Relaxed structures from a DFT study of randomly placed P atoms on Si sites in WSi2 (I4/mmm); 12.2 per 100 lattice sites, or 18% of the Si sites

They can include metastable forms, forms that only their symmetry keeps from distorting, and reference structures, such as a clean host or a free molecule. Many lattices were held, and may come from another functional. Learned potentials proposed many of the starting structures, and made any amorphous part.

A periodic cell (23 P, 103 Si and 63 W atoms), relaxed in PBEsol with the lattice free:
189
Lattice="-11.1722 4.7916 3.9166 6.3879 9.5826 7.8447 1.5914 7.9802 -11.756" pbc="T T T"
W 1.582 7.979 -11.731
P 1.595 7.992 -9.131
P -4.795 11.179 -9.127
Si 1.585 11.155 -9.144
W 0.005 6.409 -7.87
W -3.185 9.573 -7.861
W -0.02 9.566 -7.851
W 3.187 9.581 -7.858
W -3.186 12.73 -7.844
W -6.37 12.756 -7.844
Si -7.957 11.174 -6.553
Si -1.601 7.974 -6.497
Si 1.599 7.988 -6.495
Si -4.793 11.172 -6.497
P -1.592 11.172 -6.544
Si 1.6 11.172 -6.529
Si 1.591 14.351 -6.53
Si -3.207 9.566 -5.26
Si 3.186 12.773 -5.264
Si -3.193 6.388 -5.219
Si -0.005 6.387 -5.213
Si -6.374 9.582 -5.226
Si 0.012 9.575 -5.214
Si 3.191 9.581 -5.216
Si -6.377 12.763 -5.222
Si -3.203 12.783 -5.212
Si 0.011 12.778 -5.216
P -6.362 15.94 -5.187
Si -0.01 15.944 -5.21
Si -3.183 15.962 -5.222
Si 6.382 15.953 -5.215
W -1.588 4.761 -3.887
W 1.573 4.773 -3.906
W -4.782 8.003 -3.911
W -1.619 7.996 -3.906
W 1.6 7.988 -3.912
W -8.019 11.181 -3.946
W -4.771 11.163 -3.904
W -1.615 11.154 -3.921
W 1.614 11.203 -3.903
W 4.788 11.209 -3.885
W -4.807 14.385 -3.928
W -1.592 14.357 -3.92
W 1.632 14.371 -3.872
W 4.778 14.352 -3.888
W -4.807 17.546 -3.927
W 1.611 17.544 -3.92
W 4.771 17.538 -3.879
P 3.187 15.965 -2.651
P 0.02 3.171 -2.644
Si -3.214 6.391 -2.622
Si 0.011 6.408 -2.617
Si -9.58 9.595 -2.583
Si -6.395 9.586 -2.615
P -3.19 9.583 -2.631
Si 0.003 9.585 -2.617
Si 3.19 9.571 -2.602
Si -6.384 12.778 -2.613
Si -3.195 12.773 -2.608
Si -0.02 12.752 -2.612
P 3.203 12.75 -2.629
Si -6.389 15.961 -2.574
Si -3.193 15.962 -2.612
Si -0.019 15.979 -2.618
Si 6.376 15.956 -2.622
Si -4.792 4.793 -1.313
P -1.624 4.81 -1.332
Si 1.61 4.803 -1.337
Si -7.982 7.992 -1.303
Si -4.807 7.969 -1.296
Si -1.586 7.977 -1.302
Si 1.599 7.98 -1.33
Si 4.788 11.141 -1.309
Si -7.975 11.184 -1.299
Si -4.803 11.191 -1.289
Si -1.584 11.192 -1.293
Si 1.58 11.159 -1.289
Si -4.787 14.369 -1.297
Si -1.606 14.37 -1.34
P 1.551 14.366 -1.261
Si 4.8 14.383 -1.295
Si -4.784 17.567 -1.337
Si -1.602 17.563 -1.292
Si 1.573 17.574 -1.313
P 4.804 17.59 -1.275
Si -1.611 20.749 -1.297
W -3.163 3.228 -0.012
W -0.009 3.235 -0.003
W -6.41 6.362 -0.015
W -3.162 6.358 -0.007
W 0.006 6.368 0.02
W 3.161 6.385 0.034
W -6.385 9.576 0.002
W -3.19 9.576 -0.021
W 0.018 9.563 0.016
W -6.38 12.782 0.006
W -3.166 12.792 0.022
W 0.005 12.806 0.024
W 3.187 12.788 -0.016
W 6.381 12.79 -0.015
W 0.006 15.936 0.005
W -3.185 15.969 0.033
W 3.192 15.968 -0.044
W -3.209 19.144 0.043
W 0.014 19.174 -0.007
W 3.196 9.579 0.054
Si -1.595 1.618 1.283
Si -8.004 4.804 1.332
Si -4.792 4.812 1.297
P -1.599 4.795 1.335
P 1.58 4.799 1.291
Si -7.975 7.98 1.314
Si -4.787 7.988 1.297
Si -1.615 7.985 1.31
P 1.568 7.96 1.278
Si -7.97 11.177 1.303
Si -4.787 11.173 1.303
Si -1.619 11.154 1.301
Si 1.589 11.194 1.306
P 4.787 11.229 1.258
Si -4.793 14.358 1.32
P -1.611 14.386 1.287
Si 1.625 14.396 1.338
Si 4.784 14.391 1.313
P -4.797 17.539 1.278
Si -1.57 17.563 1.31
Si 1.599 17.56 1.303
Si -3.201 3.186 2.569
Si -9.565 6.391 2.63
Si -6.383 6.402 2.614
Si -3.207 6.402 2.623
Si -0.012 6.403 2.64
Si 3.223 6.389 2.632
Si -6.388 9.582 2.62
Si -3.195 9.579 2.616
Si -0.02 9.582 2.579
Si -6.385 12.775 2.623
Si -3.205 12.762 2.629
P 0.016 12.755 2.648
Si 3.194 12.79 2.615
Si 6.393 12.793 2.582
Si -3.19 15.958 2.636
Si 0.013 15.992 2.628
P -3.167 19.184 2.644
P 3.195 9.587 2.662
W -1.606 4.768 3.902
W 1.607 4.774 3.879
W -4.793 7.986 3.92
W -1.571 8.002 3.934
W 1.609 8.014 3.891
W 4.798 8.026 3.907
W -4.786 11.184 3.925
W -1.56 11.18 3.921
W 1.585 11.157 3.91
W 4.796 11.154 3.886
W 1.574 14.349 3.915
W -1.578 14.352 3.915
W -1.618 17.582 3.909
W -8.004 8.015 3.954
W -4.793 14.393 3.963
Si -9.578 6.387 5.208
Si -6.365 6.374 5.21
Si -3.189 6.388 5.218
Si 3.197 6.387 5.217
Si -6.363 9.593 5.22
Si -3.196 9.585 5.229
P 0.006 9.577 5.212
Si -6.373 12.743 5.222
Si -3.183 12.749 5.21
Si 3.179 12.748 5.216
Si -3.176 15.996 5.221
Si 0.01 15.986 5.216
Si 3.208 9.579 5.278
Si 0.011 12.767 5.27
Si 1.608 7.963 6.494
Si -4.783 11.173 6.547
Si -1.61 11.181 6.545
Si 4.78 11.169 6.531
P -1.593 14.376 6.539
Si 1.609 11.194 6.552
P -4.767 14.354 6.56
W -3.186 9.583 7.842
W -3.195 12.814 7.822
W -3.217 15.962 7.837
W -0.022 12.79 7.851
Si -4.782 11.182 9.148
Si -1.608 11.168 9.136
Si 1.588 11.187 9.127
Si -4.787 14.374 9.197

A periodic cell (23 P, 103 Si and 63 W atoms), relaxed in PBEsol with the lattice free:
189
Lattice="-11.1742 4.7834 3.9218 6.389 9.5799 7.838 -1.5906 7.9779 -11.7558" pbc="T T T"
Si -1.594 7.984 -9.14
Si -7.972 11.147 -9.143
Si -1.583 11.147 -9.137
Si -4.791 11.154 -9.138
W 0.032 12.737 -7.851
W -6.346 9.543 -7.835
W -3.215 9.538 -7.84
W 0.037 9.581 -7.84
W -9.594 12.743 -7.848
P -4.791 7.975 -6.497
Si -1.598 7.959 -6.546
Si -7.98 11.146 -6.538
P -11.171 11.159 -6.497
Si -4.767 11.155 -6.538
Si -1.606 11.173 -6.55
Si -11.177 14.345 -6.533
Si -8.005 14.344 -6.514
Si -4.768 14.334 -6.543
Si -1.583 14.328 -6.544
Si 1.62 14.343 -6.544
Si -9.555 9.555 -5.26
Si -3.175 6.373 -5.211
Si -0.009 6.391 -5.225
Si -6.399 9.576 -5.224
Si -3.184 9.586 -5.221
P 0.005 9.573 -5.214
Si -9.568 12.76 -5.224
P -6.381 12.758 -5.211
Si -3.181 12.763 -5.23
Si 0.005 12.769 -5.23
P -3.183 15.957 -5.22
P 0.016 15.954 -5.213
Si 3.202 15.954 -5.226
W -1.585 4.791 -3.923
W -7.986 8.002 -3.903
W -4.788 7.988 -3.931
W -1.578 8.005 -3.934
W -11.15 11.156 -3.927
W -7.98 11.174 -3.917
W -4.811 11.194 -3.936
W -1.571 11.164 -3.934
W 1.595 11.161 -3.928
W -7.949 14.383 -3.927
W -4.798 14.386 -3.911
W -1.597 14.387 -3.921
W 1.57 14.382 -3.91
W -7.952 17.501 -3.925
W -4.793 17.508 -3.912
W -1.59 17.518 -3.94
W 1.589 17.53 -3.898
Si -0.007 3.191 -2.617
Si -6.385 6.396 -2.609
Si -3.177 6.408 -2.621
Si 0.002 6.392 -2.622
P -9.576 9.579 -2.637
Si -6.373 9.575 -2.605
Si -3.186 9.577 -2.618
Si -0.001 9.577 -2.579
Si -3.185 12.745 -2.633
Si 0.002 12.742 -2.626
Si 3.218 12.749 -2.631
Si -9.557 12.756 -2.617
Si -6.396 12.756 -2.582
Si 3.222 15.947 -2.622
Si -9.56 15.959 -2.583
P -6.415 15.95 -2.604
Si -3.177 15.965 -2.594
Si -0.014 15.968 -2.591
P -4.782 4.799 -1.275
Si -1.584 4.789 -1.342
Si -11.185 7.963 -1.289
Si -7.954 7.97 -1.324
Si -4.785 7.992 -1.297
Si -1.598 7.983 -1.295
Si 1.595 7.989 -1.296
Si -7.96 11.178 -1.285
Si -4.78 11.163 -1.34
Si -1.594 11.177 -1.301
Si 1.6 11.168 -1.297
Si -7.983 14.342 -1.297
P -4.756 14.338 -1.298
P -1.582 14.367 -1.3
P 1.605 14.357 -1.307
Si -7.989 17.57 -1.289
P -4.761 17.566 -1.301
Si -1.588 17.566 -1.309
P 1.607 17.55 -1.336
W -6.329 15.953 -0.053
W -3.179 3.212 0.003
W 0.007 3.203 0.007
W -3.192 6.349 0.008
W -9.555 6.392 0.018
W -6.375 6.393 0.032
W -0.02 6.37 0.017
W -9.553 9.558 0.004
W -3.209 9.603 0.021
W -0.002 9.584 0.013
W 3.187 9.582 0.024
W -9.597 12.78 -0.013
W -6.339 12.772 0.007
W -3.201 12.79 -0.005
W 0.004 12.813 -0.019
W 3.166 12.789 -0.013
W -3.203 15.954 -0.022
W 0.028 15.962 -0.009
W 3.156 15.969 -0.017
W -6.343 19.148 -0.006
W -3.23 19.153 -0.019
W -6.348 22.3 -0.002
W -6.374 9.585 0.057
Si -1.577 1.593 1.294
Si -7.98 4.777 1.298
Si -4.778 4.769 1.346
P -1.592 4.791 1.287
Si 1.595 4.798 1.296
P -8.021 7.982 1.261
Si -4.753 7.973 1.3
Si -1.593 7.99 1.311
Si 1.582 7.973 1.302
Si -8.003 11.201 1.302
P -4.76 11.201 1.279
Si -1.583 11.188 1.31
Si 1.58 11.194 1.301
Si -7.974 14.368 1.304
Si -4.78 14.378 1.349
Si -1.588 14.373 1.341
Si 4.781 14.371 1.296
Si -4.786 17.539 1.347
Si -1.594 17.543 1.306
Si 1.597 14.365 1.355
Si -9.594 6.375 2.618
Si -3.19 6.398 2.627
Si 0.02 6.399 2.633
Si 3.189 6.389 2.612
Si -9.599 9.592 2.614
Si -3.165 9.562 2.629
Si -0.004 9.576 2.626
P 3.192 9.583 2.637
Si -6.402 12.796 2.625
Si -3.172 12.784 2.63
Si 0.01 12.773 2.629
Si 3.198 12.784 2.615
Si -6.391 15.959 2.625
Si -3.18 15.968 2.629
Si -0.006 15.953 2.635
Si -6.39 19.139 2.621
P -6.366 6.351 2.651
P -6.38 9.576 2.661
W -4.806 4.796 3.928
W -1.6 4.776 3.9
W -7.953 7.977 3.899
W -4.819 7.97 3.931
W 1.613 7.995 3.935
W -7.973 11.149 3.906
W -4.807 11.144 3.882
W -1.597 11.172 3.927
W 1.622 11.16 3.914
W 4.778 11.157 3.905
W -4.789 14.361 3.929
W -1.585 14.368 3.936
W -4.767 17.584 3.936
W -1.597 7.971 3.953
W 1.608 14.374 3.951
Si -3.193 9.609 5.215
Si 0.005 9.608 5.211
Si -6.37 12.752 5.212
Si -3.188 12.77 5.225
Si -0.005 12.759 5.22
Si 3.212 12.757 5.215
Si -6.375 15.976 5.215
Si -3.188 15.954 5.228
Si -6.392 9.602 5.253
Si 3.211 9.59 5.261
P -7.987 7.968 6.525
P -4.782 7.981 6.486
Si -4.786 11.179 6.531
Si -1.6 11.178 6.543
Si 1.608 11.177 6.535
Si 4.803 11.17 6.543
Si -4.78 14.361 6.538
Si -1.594 14.369 6.543
W -6.403 12.778 7.828
W 0.024 12.794 7.831
W -3.195 12.753 7.868
Si -4.819 11.164 9.13
Si -1.564 11.162 9.122
Si 1.587 11.183 9.132
Si -4.805 14.375 9.134
P -3.188 12.765 10.416

A periodic cell (23 P, 103 Si and 63 W atoms), relaxed in PBEsol with the lattice free:
189
Lattice="-4.7927 -4.7953 11.7559 -9.5783 9.5793 -0.0017 -6.3878 -9.5802 -7.832" pbc="T T T"
Si -7.994 -8 -6.538
Si -11.18 -4.78 -6.53
Si -14.365 -1.599 -6.543
Si -9.573 -6.371 -5.209
P -6.388 -6.381 -5.204
Si -12.77 -3.191 -5.223
Si -9.578 -3.195 -5.213
Si -15.96 -0.006 -5.222
Si -12.774 -0.007 -5.22
W -11.169 -7.991 -3.913
W -7.958 -7.958 -3.923
W -11.167 -4.794 -3.911
W -7.947 -4.798 -3.924
W -4.753 -4.806 -3.93
W -14.371 -1.593 -3.922
W -11.161 -1.573 -3.901
W -7.995 -1.571 -3.9
W -11.179 1.63 -3.897
W -14.343 1.65 -3.926
P -9.589 -0.036 -2.656
Si -9.569 -9.593 -2.622
Si -12.779 -6.376 -2.625
Si -9.56 -6.374 -2.611
Si -6.386 -6.381 -2.567
Si -15.965 -3.191 -2.618
Si -12.776 -3.192 -2.619
Si -9.578 -3.203 -2.602
Si -6.378 -3.201 -2.609
Si -3.188 -3.196 -2.573
Si -15.966 -0.001 -2.619
Si -12.796 -0.014 -2.616
Si -6.37 -0.012 -2.619
P -12.795 3.214 -2.589
Si -9.595 3.218 -2.588
P -11.178 -7.987 -1.289
Si -7.98 -7.988 -1.294
Si -14.366 -4.788 -1.292
Si -11.172 -4.783 -1.295
Si -7.984 -4.783 -1.287
Si -4.809 -4.767 -1.284
Si -17.562 -1.598 -1.289
Si -14.371 -1.598 -1.294
Si -11.185 -1.615 -1.292
Si -7.962 -1.617 -1.33
Si -4.794 -1.594 -1.337
Si -1.621 -1.606 -1.294
Si -14.389 1.576 -1.296
P -11.176 1.595 -1.265
P -7.951 1.608 -1.291
Si -4.78 1.596 -1.342
Si -11.171 4.81 -1.301
P -7.995 4.77 -1.28
W -9.607 -9.569 -0.008
W -12.759 -6.413 -0.013
W -9.599 -6.403 0.013
W -6.38 -6.381 0.016
W -15.969 -3.198 0.009
W -12.768 -3.191 0.009
W -9.555 -3.17 0.042
W -3.225 -3.18 0.023
W -15.965 -0.003 0.012
W -12.752 0.016 -0.01
W -9.559 0.008 -0.023
W -6.388 0.008 0.011
W -3.237 -0.001 0.026
W -12.748 3.171 -0.038
W -9.564 3.168 -0.022
W -6.393 3.171 -0.01
W -3.215 3.172 0.014
W -9.56 6.369 -0.013
W -6.385 -3.144 0.062
Si -11.185 -11.18 1.311
Si -14.37 -7.995 1.3
Si -11.198 -8.004 1.331
Si -7.977 -8.003 1.305
Si -17.568 -4.793 1.309
Si -14.373 -4.796 1.297
Si -11.208 -4.794 1.286
Si -7.974 -4.808 1.287
Si -4.773 -4.811 1.305
Si -17.568 -1.604 1.306
Si -14.37 -1.597 1.313
Si -11.199 -1.581 1.301
P -4.772 -1.575 1.288
Si -1.586 -1.595 1.299
P -7.982 -1.545 1.266
Si -14.368 1.586 1.308
Si -11.177 1.594 1.344
Si -7.988 1.607 1.348
P -4.795 1.606 1.302
Si -11.169 4.786 1.294
Si -7.976 4.789 1.332
Si -12.781 -9.593 2.624
Si -9.582 -9.6 2.619
Si -15.956 -6.379 2.623
Si -12.787 -6.388 2.615
P -9.583 -6.399 2.63
Si -6.376 -6.404 2.62
Si -19.153 -3.182 2.624
Si -15.969 -3.195 2.624
Si -12.784 -3.194 2.622
P -9.607 -3.212 2.629
Si -3.169 -3.21 2.623
Si -15.968 -0.005 2.631
Si -12.776 -0.006 2.63
Si -9.598 0.013 2.574
Si -6.396 0.011 2.632
Si -3.164 0.006 2.639
Si -12.769 3.189 2.579
Si -9.581 3.197 2.622
Si -6.389 3.206 2.625
Si -9.574 6.389 2.61
P -6.387 -3.242 2.656
W -11.183 -11.188 3.945
W -14.38 -7.99 3.916
W -11.161 -7.968 3.913
W -8 -7.964 3.934
W -17.57 -4.8 3.915
W -14.364 -4.789 3.92
W -11.138 -4.79 3.894
W -8.003 -4.788 3.89
W -4.792 -4.787 3.939
W -11.145 -1.607 3.92
W -8.003 -1.631 3.878
W -4.815 -1.619 3.881
W -1.6 -1.598 3.916
W -7.996 1.566 3.932
W -11.194 4.769 3.931
W -7.983 4.79 3.916
W -17.568 -1.598 3.955
W -14.37 -1.594 3.954
W -14.345 1.618 3.965
W -11.174 1.588 3.97
Si -12.795 -9.574 5.215
Si -9.602 -9.568 5.205
Si -15.974 -6.398 5.218
Si -12.778 -6.395 5.219
Si -6.414 -6.371 5.21
Si -19.17 -3.234 5.207
Si -15.969 -3.226 5.218
Si -12.755 -3.215 5.221
Si -6.408 -3.179 5.246
Si -3.181 -3.171 5.218
Si -15.966 0.004 5.199
Si -12.765 -0.031 5.227
P -9.558 -0.034 5.183
Si -6.389 -0.025 5.209
P -12.746 3.214 5.163
Si -9.554 3.214 5.222
Si -9.6 -6.377 5.253
Si -9.582 -3.209 5.261
Si -11.185 -7.985 6.535
P -7.987 -7.981 6.536
Si -14.381 -4.794 6.502
Si -11.188 -4.797 6.545
Si -7.989 -4.794 6.53
P -4.806 -4.784 6.514
P -17.56 -1.611 6.502
P -14.369 -1.604 6.543
Si -11.196 -1.621 6.534
Si -7.974 -1.608 6.535
Si -4.789 -1.603 6.521
P -14.394 1.566 6.533
P -11.182 1.596 6.525
Si -7.973 1.603 6.528
Si -11.159 4.809 6.534
W -9.554 -6.419 7.825
W -6.372 -6.416 7.82
W -9.589 -3.195 7.838
W -6.362 -3.242 7.831
W -3.229 -3.24 7.838
W -15.965 -0.017 7.824
W -12.795 0.008 7.833
W -9.624 0.022 7.803
W -6.383 0 7.815
W -12.792 3.164 7.797
W -9.624 3.155 7.83
W -12.823 -3.178 7.861
Si -7.982 -4.802 9.146
Si -11.16 -1.596 9.13
Si -7.985 -1.598 9.127
P -4.793 -4.8 9.169
Si -14.385 1.601 9.176
P -11.163 1.611 9.151
Si -9.565 -0.024 10.444
Si -12.776 3.192 10.44
Si -6.406 -3.184 10.456
W -4.807 -4.797 11.726
W -11.192 1.564 11.711
